Relaxed structures from a DFT study of CHCHCHCHCH adsorbed on Rh(111) precovered with 9.9 O per nm²

They can include metastable forms and reference structures, such as a clean host or a free molecule. Learned potentials proposed many of the starting structures, and made any amorphous part.

A slab (C5H5O10Rh64), relaxed in rev-vdW-DF2 with the first 32 atoms held:
84
Lattice="10.7803 0 0 -5.3901 9.336 0 0 0 22.5" pbc="T T F"
Rh 0 1.556 6
Rh 2.695 1.556 6
Rh 5.39 1.556 6
Rh 8.085 1.556 6
Rh -1.347 3.89 6
Rh 1.347 3.89 6
Rh 4.043 3.89 6
Rh 6.738 3.89 6
Rh -2.695 6.224 6
Rh 0 6.224 6
Rh 2.695 6.224 6
Rh 5.39 6.224 6
Rh -4.043 8.558 6
Rh -1.348 8.558 6
Rh 1.348 8.558 6
Rh 4.043 8.558 6
Rh 1.347 0.778 8.2
Rh 4.043 0.778 8.2
Rh 6.738 0.778 8.2
Rh 9.433 0.778 8.2
Rh 0 3.112 8.2
Rh 2.695 3.112 8.2
Rh 5.39 3.112 8.2
Rh 8.085 3.112 8.2
Rh -1.347 5.446 8.2
Rh 1.347 5.446 8.2
Rh 4.043 5.446 8.2
Rh 6.738 5.446 8.2
Rh -2.695 7.78 8.2
Rh 0 7.78 8.2
Rh 2.695 7.78 8.2
Rh 5.39 7.78 8.2
Rh 0.011 4.672 10.35
Rh 0.007 0.011 10.376
Rh 2.694 0.007 10.363
Rh -1.351 2.338 10.37
Rh 1.359 2.349 10.361
Rh 4.05 2.335 10.39
Rh 6.723 2.329 10.393
Rh -2.69 4.663 10.379
Rh 2.692 4.666 10.36
Rh 5.388 4.662 10.382
Rh -4.04 6.999 10.373
Rh -1.335 7 10.381
Rh 1.352 7.018 10.412
Rh 4.045 6.983 10.372
Rh 0.006 9.328 10.383
Rh 2.705 9.322 10.379
Rh 8.126 1.548 12.648
Rh -0.04 1.616 12.563
Rh 5.434 1.557 12.648
Rh -1.335 3.885 12.583
Rh 4.077 3.88 12.643
Rh 0.025 6.302 12.65
Rh 2.681 6.285 12.624
Rh -1.321 8.528 12.58
Rh 3.993 8.626 12.603
Rh 2.649 1.603 12.703
Rh 6.763 3.751 12.675
Rh -2.712 6.187 12.679
Rh 5.367 6.196 12.678
Rh -4.061 8.563 12.709
Rh 1.352 8.582 12.674
Rh 1.328 3.96 12.948
O 4.04 0.732 13.788
O 1.238 0.81 13.838
O -1.318 5.438 13.822
O 4.005 5.452 13.845
O -2.637 7.772 13.848
O 5.295 7.792 13.85
O -0.156 3.052 13.917
O 2.812 3.122 13.938
O 6.721 5.335 13.859
O 1.353 5.68 13.955
C 8.746 0.348 14.204
C 7.326 2.544 14.239
C 6.201 1.711 14.653
C 2.202 8.951 14.706
C 6.365 0.28 14.881
H 9.533 0.65 14.91
H 7.95 3.052 14.989
H 5.398 2.183 15.235
H 2.356 7.993 15.217
H 0.151 9.087 15.364

A slab (C5H5O10Rh64), relaxed in rev-vdW-DF2 with the first 32 atoms held:
84
Lattice="10.7803 0 0 -5.3901 9.336 0 0 0 22.5" pbc="T T F"
Rh 0 1.556 6
Rh 2.695 1.556 6
Rh 5.39 1.556 6
Rh 8.085 1.556 6
Rh -1.347 3.89 6
Rh 1.347 3.89 6
Rh 4.043 3.89 6
Rh 6.738 3.89 6
Rh -2.695 6.224 6
Rh 0 6.224 6
Rh 2.695 6.224 6
Rh 5.39 6.224 6
Rh -4.043 8.558 6
Rh -1.348 8.558 6
Rh 1.348 8.558 6
Rh 4.043 8.558 6
Rh 1.347 0.778 8.2
Rh 4.043 0.778 8.2
Rh 6.738 0.778 8.2
Rh 9.433 0.778 8.2
Rh 0 3.112 8.2
Rh 2.695 3.112 8.2
Rh 5.39 3.112 8.2
Rh 8.085 3.112 8.2
Rh -1.347 5.446 8.2
Rh 1.347 5.446 8.2
Rh 4.043 5.446 8.2
Rh 6.738 5.446 8.2
Rh -2.695 7.78 8.2
Rh 0 7.78 8.2
Rh 2.695 7.78 8.2
Rh 5.39 7.78 8.2
Rh -0.002 0.014 10.357
Rh 5.406 0.007 10.368
Rh -1.344 2.334 10.361
Rh 1.37 2.343 10.357
Rh 4.067 2.329 10.406
Rh 6.729 2.335 10.403
Rh -2.686 4.659 10.356
Rh 0.021 4.678 10.359
Rh 2.699 4.668 10.358
Rh 5.389 4.666 10.371
Rh -4.03 7.005 10.374
Rh -1.341 7.009 10.377
Rh 1.359 7.014 10.405
Rh 4.046 6.994 10.373
Rh -2.683 9.332 10.376
Rh 2.695 9.321 10.403
Rh -0.014 1.588 12.559
Rh -1.333 3.872 12.558
Rh 4.101 3.89 12.639
Rh -2.714 6.251 12.598
Rh 2.718 6.288 12.637
Rh -4.038 8.539 12.605
Rh -1.389 8.541 12.604
Rh 2.681 1.573 12.688
Rh 8.13 1.589 12.661
Rh 6.788 3.82 12.653
Rh -0.001 6.217 12.691
Rh 5.377 6.225 12.666
Rh 3.996 8.644 12.656
Rh 5.457 1.591 12.754
Rh 1.403 8.606 12.753
Rh 1.361 3.906 12.851
O 1.288 0.739 13.821
O 4.019 0.727 13.832
O -1.42 5.423 13.818
O 6.76 5.428 13.841
O -0.063 7.793 13.838
O 5.379 7.817 13.845
O -0.12 3.052 13.885
O 2.814 3.101 13.905
O 4.043 5.452 13.853
O 1.393 5.566 13.904
C 8.758 0.424 14.232
C 7.436 2.721 14.231
C 6.295 1.985 14.766
C 2.159 9.141 14.764
H 9.549 0.739 14.929
H 8.104 3.248 14.927
C 6.409 0.6 15.062
H 5.513 2.54 15.302
H 2.246 8.186 15.3
H 5.574 0.119 15.575

A slab (C5H5O10Rh64), relaxed in rev-vdW-DF2 with the first 32 atoms held:
84
Lattice="10.7803 0 0 -5.3901 9.336 0 0 0 22.5" pbc="T T F"
Rh 0 1.556 6
Rh 2.695 1.556 6
Rh 5.39 1.556 6
Rh 8.085 1.556 6
Rh -1.347 3.89 6
Rh 1.347 3.89 6
Rh 4.043 3.89 6
Rh 6.738 3.89 6
Rh -2.695 6.224 6
Rh 0 6.224 6
Rh 2.695 6.224 6
Rh 5.39 6.224 6
Rh -4.043 8.558 6
Rh -1.348 8.558 6
Rh 1.348 8.558 6
Rh 4.043 8.558 6
Rh 1.347 0.778 8.2
Rh 4.043 0.778 8.2
Rh 6.738 0.778 8.2
Rh 9.433 0.778 8.2
Rh 0 3.112 8.2
Rh 2.695 3.112 8.2
Rh 5.39 3.112 8.2
Rh 8.085 3.112 8.2
Rh -1.347 5.446 8.2
Rh 1.347 5.446 8.2
Rh 4.043 5.446 8.2
Rh 6.738 5.446 8.2
Rh -2.695 7.78 8.2
Rh 0 7.78 8.2
Rh 2.695 7.78 8.2
Rh 5.39 7.78 8.2
Rh -0.006 4.667 10.34
Rh 2.7 0 10.363
Rh 8.083 0.011 10.362
Rh -1.338 2.339 10.37
Rh 1.351 2.334 10.382
Rh 4.026 2.34 10.409
Rh 6.739 2.336 10.373
Rh -2.687 4.677 10.368
Rh 2.705 4.66 10.385
Rh 5.397 4.657 10.367
Rh -4.043 7.008 10.383
Rh -1.346 7.011 10.387
Rh 1.349 6.996 10.376
Rh 4.053 7.003 10.374
Rh -5.383 9.329 10.382
Rh 0.002 9.327 10.417
Rh 5.414 1.57 12.522
Rh 8.038 1.531 12.602
Rh 1.344 3.902 12.577
Rh 6.704 3.88 12.582
Rh -0.01 6.237 12.575
Rh 5.381 6.262 12.595
Rh 4.058 8.54 12.596
Rh -4.057 8.565 12.604
Rh -0.012 1.552 12.714
Rh 2.726 1.599 12.718
Rh -2.701 6.244 12.715
Rh 2.678 6.222 12.676
Rh 1.3 8.6 12.715
Rh 4.048 3.807 12.765
Rh -1.389 3.874 12.84
Rh -1.266 8.625 12.774
O 9.367 0.726 13.841
O 1.321 5.45 13.832
O 6.665 5.433 13.832
O 1.361 0.725 13.876
O 7.923 3.03 13.89
O 0.084 3.106 13.885
O -1.319 5.537 13.89
O 4.081 5.478 13.85
O -2.739 7.835 13.866
O 2.728 7.811 13.858
C 3.177 2.74 14.324
C 0.109 8.444 14.334
C 5.372 1.591 14.621
C 4.777 0.259 14.729
C 4.521 2.749 14.774
H 2.376 3.184 14.925
H 0.132 7.537 14.948
H 6.401 1.678 14.987
H 3.896 0.13 15.374
H 4.854 3.571 15.422

A slab (C5H5O10Rh64), relaxed in rev-vdW-DF2 with the first 32 atoms held:
84
Lattice="10.7803 0 0 -5.3901 9.336 0 0 0 22.5" pbc="T T F"
Rh 0 1.556 6
Rh 2.695 1.556 6
Rh 5.39 1.556 6
Rh 8.085 1.556 6
Rh -1.347 3.89 6
Rh 1.347 3.89 6
Rh 4.043 3.89 6
Rh 6.738 3.89 6
Rh -2.695 6.224 6
Rh 0 6.224 6
Rh 2.695 6.224 6
Rh 5.39 6.224 6
Rh -4.043 8.558 6
Rh -1.348 8.558 6
Rh 1.348 8.558 6
Rh 4.043 8.558 6
Rh 1.347 0.778 8.2
Rh 4.043 0.778 8.2
Rh 6.738 0.778 8.2
Rh 9.433 0.778 8.2
Rh 0 3.112 8.2
Rh 2.695 3.112 8.2
Rh 5.39 3.112 8.2
Rh 8.085 3.112 8.2
Rh -1.347 5.446 8.2
Rh 1.347 5.446 8.2
Rh 4.043 5.446 8.2
Rh 6.738 5.446 8.2
Rh -2.695 7.78 8.2
Rh 0 7.78 8.2
Rh 2.695 7.78 8.2
Rh 5.39 7.78 8.2
Rh 9.434 2.323 10.341
Rh 0.012 0.007 10.382
Rh 2.704 0 10.38
Rh 1.366 2.342 10.357
Rh 4.06 2.328 10.407
Rh 6.727 2.329 10.392
Rh -2.686 4.672 10.361
Rh 0.014 4.682 10.358
Rh 2.698 4.664 10.36
Rh 5.385 4.663 10.378
Rh -1.338 6.998 10.382
Rh 1.371 7.013 10.381
Rh 4.05 6.988 10.382
Rh 6.734 7.006 10.367
Rh 0.01 9.333 10.389
Rh 2.695 9.316 10.399
Rh -1.338 3.908 12.474
Rh -0.047 1.632 12.564
Rh 8.139 1.588 12.639
Rh 6.806 3.812 12.627
Rh 4.089 3.887 12.644
Rh -2.645 6.147 12.608
Rh -0.022 6.202 12.589
Rh 3.981 8.644 12.638
Rh 2.657 1.592 12.696
Rh 5.472 1.61 12.725
Rh 5.397 6.199 12.706
Rh 2.704 6.285 12.652
Rh -4.08 8.555 12.721
Rh -1.341 8.554 12.672
Rh 1.328 3.927 12.839
Rh 1.415 8.604 12.753
O 1.237 0.829 13.842
O 4.046 0.8 13.822
O -2.681 7.688 13.839
O 0.002 7.715 13.825
O 2.779 3.126 13.902
O -0.201 3.157 13.884
O 4.024 5.433 13.867
O 6.813 5.359 13.866
O 1.317 5.568 13.894
O 5.294 7.796 13.866
C 8.769 0.43 14.219
C 7.463 2.712 14.209
C 6.315 1.988 14.744
C 2.176 9.145 14.757
H 9.569 0.731 14.911
H 8.135 3.242 14.899
C 6.42 0.6 15.036
H 5.536 2.548 15.279
H 2.269 8.197 15.304
H 5.578 0.119 15.539

A slab (O10Rh64), relaxed in rev-vdW-DF2 with the first 32 atoms held:
74
Lattice="10.7803 0 0 -5.3901 9.336 0 0 0 22.5" pbc="T T F"
Rh 0 1.556 6
Rh 2.695 1.556 6
Rh 5.39 1.556 6
Rh 8.085 1.556 6
Rh -1.347 3.89 6
Rh 1.347 3.89 6
Rh 4.043 3.89 6
Rh 6.738 3.89 6
Rh -2.695 6.224 6
Rh 0 6.224 6
Rh 2.695 6.224 6
Rh 5.39 6.224 6
Rh -4.043 8.558 6
Rh -1.348 8.558 6
Rh 1.348 8.558 6
Rh 4.043 8.558 6
Rh 1.347 0.778 8.2
Rh 4.043 0.778 8.2
Rh 6.738 0.778 8.2
Rh 9.433 0.778 8.2
Rh 0 3.112 8.2
Rh 2.695 3.112 8.2
Rh 5.39 3.112 8.2
Rh 8.085 3.112 8.2
Rh -1.347 5.446 8.2
Rh 1.347 5.446 8.2
Rh 4.043 5.446 8.2
Rh 6.738 5.446 8.2
Rh -2.695 7.78 8.2
Rh 0 7.78 8.2
Rh 2.695 7.78 8.2
Rh 5.39 7.78 8.2
Rh -0.008 9.329 10.349
Rh 2.707 9.326 10.348
Rh 0.009 0.008 10.374
Rh 2.692 0.003 10.379
Rh -1.329 2.341 10.374
Rh 1.363 2.338 10.394
Rh 4.038 2.341 10.38
Rh 6.734 2.336 10.352
Rh -2.686 4.663 10.368
Rh 0.006 4.664 10.364
Rh 2.687 4.66 10.367
Rh 5.383 4.664 10.377
Rh -4.041 6.999 10.378
Rh -1.347 7.003 10.392
Rh 1.343 6.989 10.379
Rh 4.039 6.991 10.371
Rh 8.04 1.532 12.497
Rh 1.39 8.585 12.512
Rh -0.072 1.562 12.63
Rh 5.471 1.563 12.55
Rh -1.394 3.841 12.631
Rh 6.721 3.783 12.564
Rh 0.01 6.289 12.633
Rh 2.66 6.288 12.641
Rh -1.251 8.569 12.628
Rh 3.958 8.616 12.556
Rh 4.064 3.884 12.654
Rh -2.705 6.197 12.683
Rh 5.361 6.228 12.707
Rh -4.067 8.58 12.717
Rh 2.743 1.562 12.779
Rh 1.309 3.913 12.906
O 6.729 5.264 13.826
O -1.329 5.423 13.82
O 3.996 5.463 13.849
O -2.618 7.798 13.834
O 5.21 7.876 13.839
O 1.266 0.804 13.871
O 4.288 0.779 13.876
O -0.183 3.025 13.928
O 2.804 3.128 13.94
O 1.327 5.642 13.924
